Relaxed surfaces of Mo3AsGa3Si2 (C2)

Miller indices refer to the conventional cell with roughly a = 4.8 Å, b = 8.2 Å, c = 6.6 Å, beta = 90.4°. A slab's termination, or an adsorbate's site, needn't be the most stable one. Unless it was free, the lattice is the bulk crystal's, which may come from another functional.

A (20-1) slab with H added as an adsorbate (4 As, 12 Ga, 1 H, 12 Mo and 8 Si atoms), relaxed in RPBE with the first 18 atoms held:
37
Lattice="8.2442 0 0 3.9808 7.2194 0 0 0 22.1393" pbc="T T F"
Ga 11.135 5.69 5.956
As 7.622 2.68 6.077
Ga 5.933 5.387 6.146
Ga 3.055 0.998 6.274
Si 4.262 3.256 6.318
Mo 5.698 0.909 6.469
Mo 0.496 0.452 6.58
Si 8.579 5.782 6.719
Mo 9.984 3.43 6.794
Ga 5.758 2.649 8.42
Mo 4.311 4.954 8.405
Si 7.206 0.066 8.47
As 6.04 6.928 8.594
Ga 8.82 2.1 8.706
Mo 7.441 4.572 8.703
Mo 4.661 0.279 8.868
Si 3.153 2.662 8.915
Ga 10.005 5.061 8.948
Si 5.74 4.198 10.721
Ga 4.315 6.564 10.683
Mo 7.079 1.723 10.805
Mo 1.993 1.369 10.898
Ga 7.473 6.202 10.943
As 8.836 3.744 10.999
Si 10.036 6.586 11.166
Ga 4.469 1.904 11.281
Mo 3.186 4.279 11.261
Si 8.666 0.916 12.904
Mo 5.793 5.837 12.867
Mo 8.968 5.427 13.066
Mo 6.087 1.086 13.154
Ga 1.908 3.044 13.392
Si 4.69 3.536 13.371
Ga 7.221 3.469 13.352
As 3.65 0.219 13.735
Ga 11.474 5.92 13.664
H 3.873 3.312 14.66

A (20-1) slab with H added as an adsorbate (4 As, 12 Ga, 1 H, 12 Mo and 8 Si atoms), relaxed in RPBE with the first 18 atoms held:
37
Lattice="8.2442 0 0 3.9808 7.2194 0 0 0 22.1393" pbc="T T F"
Ga 11.135 5.69 5.956
As 7.622 2.68 6.077
Ga 5.933 5.387 6.146
Ga 3.055 0.998 6.274
Si 4.262 3.256 6.318
Mo 5.698 0.909 6.469
Mo 0.496 0.452 6.58
Si 8.579 5.782 6.719
Mo 9.984 3.43 6.794
Ga 5.758 2.649 8.42
Mo 4.311 4.954 8.405
Si 7.206 0.066 8.47
As 6.04 6.928 8.594
Ga 8.82 2.1 8.706
Mo 7.441 4.572 8.703
Mo 4.661 0.279 8.868
Si 3.153 2.662 8.915
Ga 10.005 5.061 8.948
Mo 7.119 1.72 10.629
Si 5.71 4.186 10.702
Ga 4.291 6.545 10.664
Ga 7.474 6.177 10.932
Mo 2.004 1.343 10.985
As 8.792 3.747 11.028
Ga 4.556 1.868 11.235
Si 10.057 6.659 11.231
Mo 3.126 4.252 11.273
Si 8.458 0.914 12.811
Mo 5.7 5.776 12.824
Mo 8.902 5.458 13.085
Si 4.687 3.492 13.249
Mo 5.922 1.118 13.428
Ga 1.875 3.03 13.377
Ga 7.214 3.431 13.416
As 3.46 0.31 13.551
Ga 11.423 5.881 13.746
H 6.582 1.822 14.885

A (20-1) slab with H added as an adsorbate (4 As, 12 Ga, 1 H, 12 Mo and 8 Si atoms), relaxed in RPBE with the first 18 atoms held:
37
Lattice="8.2442 0 0 3.9808 7.2194 0 0 0 22.1393" pbc="T T F"
Ga 11.135 5.69 5.956
As 7.622 2.68 6.077
Ga 5.933 5.387 6.146
Ga 3.055 0.998 6.274
Si 4.262 3.256 6.318
Mo 5.698 0.909 6.469
Mo 0.496 0.452 6.58
Si 8.579 5.782 6.719
Mo 9.984 3.43 6.794
Ga 5.758 2.649 8.42
Mo 4.311 4.954 8.405
Si 7.206 0.066 8.47
As 6.04 6.928 8.594
Ga 8.82 2.1 8.706
Mo 7.441 4.572 8.703
Mo 4.661 0.279 8.868
Si 3.153 2.662 8.915
Ga 10.005 5.061 8.948
Mo 7.112 1.741 10.717
Si 5.731 4.194 10.708
Ga 4.289 6.58 10.671
Ga 7.466 6.159 10.938
Mo 2.001 1.336 11.015
As 8.857 3.737 11.043
Ga 4.519 1.894 11.172
Si 10.031 6.657 11.186
Mo 3.165 4.292 11.253
Si 8.549 0.959 12.9
Mo 5.709 5.777 12.882
Mo 8.976 5.473 13.065
Mo 6.007 1.138 13.23
Si 4.695 3.456 13.233
As 3.51 0.38 13.395
Ga 7.265 3.477 13.356
Ga 1.993 3.095 13.464
Ga 11.448 5.924 13.694
H 5.922 5.284 14.538

A (20-1) slab (4 As, 12 Ga, 12 Mo and 8 Si atoms), relaxed in RPBE with the first 18 atoms held:
36
Lattice="8.2442 0 0 3.9808 7.2194 0 0 0 22.1393" pbc="T T F"
Ga 11.135 5.69 5.956
As 7.622 2.68 6.077
Ga 5.933 5.387 6.146
Ga 3.055 0.998 6.274
Si 4.262 3.256 6.318
Mo 5.698 0.909 6.469
Mo 0.496 0.452 6.58
Si 8.579 5.782 6.719
Mo 9.984 3.43 6.794
Ga 5.758 2.649 8.42
Mo 4.311 4.954 8.405
Si 7.206 0.066 8.47
As 6.04 6.928 8.594
Ga 8.82 2.1 8.706
Mo 7.441 4.572 8.703
Mo 4.661 0.279 8.868
Si 3.153 2.662 8.915
Ga 10.005 5.061 8.948
Si 5.744 4.19 10.722
Ga 4.314 6.57 10.689
Mo 7.098 1.72 10.775
Mo 1.998 1.361 10.934
Ga 7.479 6.179 10.934
As 8.857 3.722 11.043
Ga 4.493 1.903 11.223
Mo 3.178 4.287 11.236
Si 10.039 6.606 11.169
Mo 5.753 5.801 12.846
Si 8.638 0.945 12.92
Mo 8.962 5.449 13.059
Mo 6.052 1.117 13.168
Si 4.689 3.505 13.329
Ga 7.25 3.472 13.362
Ga 2.016 3.07 13.491
As 3.576 0.279 13.575
Ga 11.463 5.883 13.683
